Relaxed crystal structures

PI3 (P63), relaxed in optB86b-vdW:
{"group": "P6_3", "cell": {"a": 7.028, "c": 7.176}, "sites": [["P", "2b", "1/3", "2/3", 0], ["I", "6c", 0.0204, 0.335, 0.8509]]}

POI3 (R3m), relaxed in optB86b-vdW:
{"group": "R3m", "cell": {"a": 11.478, "c": 4.812}, "sites": [["P", "3a", 0, 0, 0], ["O", "3a", 0, 0, 0.3085], ["I", "9b", 0.8842, 0.1158, 0.8234]]}

PNH3I3 (Cm), relaxed in optB86b-vdW:
{"group": "Cm", "cell": {"a": 9.765, "b": 9.998, "c": 4.582, "beta": 127.14}, "sites": [["P", "2a", 0, 0, 0], ["I", "2a", 0.5823, 0, 0.3725], ["I", "4b", 0.0344, 0.2007, -0.2898], ["N", "2a", 0.2374, 0, 0.4111], ["H", "2a", 0.3268, 0, 0.3534], ["H", "4b", 0.2632, 0.083, 0.5728]]}

H2POI3 (Cm), relaxed in optB86b-vdW:
{"group": "Cm", "cell": {"a": 10.653, "b": 10.202, "c": 4.211, "beta": 128.43}, "sites": [["P", "2a", 0, 0, 0], ["I", "2a", 0.698, 0, 0.5267], ["I", "4b", 0.0544, 0.193, 0.713], ["O", "2a", 0.3293, 0, 0.6385], ["H", "4b", 0.3718, 0.076, 0.5911]]}

PNH2I4 (P1), relaxed in optB86b-vdW:
{"group": "P1", "cell": {"a": 6.65, "b": 8.643, "c": 4.195, "alpha": 63.88, "beta": 86.64, "gamma": 85}, "sites": [["P", "1a", 0, 0, 0], ["I", "1a", 0.7668, 0.7528, 0.2738], ["I", "1a", 0.8053, 0.2098, 0.4404], ["I", "1a", 0.2713, 0.8633, 0.7076], ["I", "1a", 0.2801, 0.4592, 0.809], ["N", "1a", 0.28, 0.217, 0.796], ["H", "1a", 0.4099, 0.1481, -0.0782], ["H", "1a", 0.307, 0.2492, 0.5296]]}

PNH3I3 (P1), relaxed in optB86b-vdW:
{"group": "P1", "cell": {"a": 6.735, "b": 6.623, "c": 4.68, "alpha": 66.28, "beta": 88.48, "gamma": 92.67}, "sites": [["P", "1a", 0, 0, 0], ["I", "1a", 0.6519, 0.6996, 0.9739], ["I", "1a", 0.3261, 0.2288, 1.0135], ["I", "1a", 0.8584, 0.2999, 0.5384], ["N", "1a", 0.1441, 0.8554, 0.7924], ["H", "1a", 0.2619, 0.7744, 0.9227], ["H", "1a", 0.047, 0.7416, 0.7581], ["H", "1a", 0.2076, 0.9673, 0.5768]]}

P2H3I3 (Cm), relaxed in rev-vdW-DF2:
{"group": "Cm", "cell": {"a": 11.685, "b": 9.974, "c": 4.552, "beta": 131.86}, "sites": [["P", "2a", 0, 0, 0], ["I", "2a", 0.6088, 0, 0.5061], ["I", "4b", 0.0341, 0.207, 0.7328], ["P", "2a", 0.2519, 0, 0.5133], ["H", "2a", 0.3546, 0, 0.4433], ["H", "4b", 0.2921, 0.1133, 0.7526]]}

PHI2 (P-1), relaxed in optB86b-vdW:
{"group": "P-1", "cell": {"a": 8.073, "b": 7.416, "c": 4.137, "alpha": 73.88, "beta": 75.72, "gamma": 68.68}, "sites": [["P", "2i", 0.2247, 0.9285, 0.0736], ["I", "2i", 0.2431, 0.2024, 0.5408], ["I", "2i", 0.2566, 0.6421, 0.8091], ["H", "2i", 0.4158, 0.8666, 0.0678]]}

PNH2I2 (Cm), relaxed in rev-vdW-DF2:
{"group": "Cm", "cell": {"a": 5.746, "b": 12.339, "c": 4.45, "beta": 110.94}, "sites": [["P", "2a", 0, 0, 0], ["I", "4b", 0.7186, 0.1519, 0.0571], ["N", "2a", 0.2339, 0, 0.348], ["H", "2a", 0.4113, 0, 0.346], ["H", "2a", 0.2179, 0, 0.57]]}

(PHICl)(PHI2) (P1), relaxed in optB86b-vdW:
{"group": "P1", "cell": {"a": 8.024, "b": 7.286, "c": 4.128, "alpha": 73.96, "beta": 75.74, "gamma": 65.83}, "sites": [["P", "1a", 0.2247, 0.9285, 0.0736], ["I", "1a", 0.2217, 0.2134, 0.5439], ["I", "1a", 0.2789, 0.6303, 0.8004], ["H", "1a", 0.4194, 0.8708, 0.0646], ["P", "1a", 0.7777, 0.0728, 0.9678], ["I", "1a", 0.7624, 0.7866, 0.4699], ["Cl", "1a", 0.7365, 0.3187, 0.1952], ["H", "1a", 0.5848, 0.1397, 0.9459]]}

PSI3 (R3m), relaxed in optB86b-vdW:
{"group": "R3m", "cell": {"a": 10.788, "c": 6.188}, "sites": [["P", "3a", 0, 0, 0], ["S", "3a", 0, 0, 0.3136], ["I", "9b", 0.8793, 0.1207, 0.8392]]}

(PHICl)(PHI2) (P1), relaxed in r2SCAN+D4:
{"group": "P1", "cell": {"a": 8.198, "b": 7.345, "c": 4.301, "alpha": 73.23, "beta": 75.21, "gamma": 65.92}, "sites": [["P", "1a", 0.2247, 0.9285, 0.055], ["I", "1a", 0.2255, 0.2096, 0.5618], ["I", "1a", 0.2797, 0.6324, 0.8184], ["H", "1a", 0.4112, 0.8733, 0.0637], ["P", "1a", 0.7787, 0.0713, 1.0063], ["I", "1a", 0.762, 0.788, 0.4811], ["Cl", "1a", 0.7345, 0.3124, 0.2169], ["H", "1a", 0.5942, 0.1335, 0.9736]]}

PI3·H2O (Cm), relaxed in r2SCAN+D4:
{"group": "Cm", "cell": {"a": 9.817, "b": 10.491, "c": 4.467, "beta": 125.21}, "sites": [["P", "2a", 0, 0, 0], ["I", "2a", 0.6937, 0, 0.504], ["I", "4b", 0.0884, 0.1856, 0.8033], ["O", "2a", 0.3427, 0, 0.6365], ["H", "4b", 0.3981, 0.0729, 0.62]]}
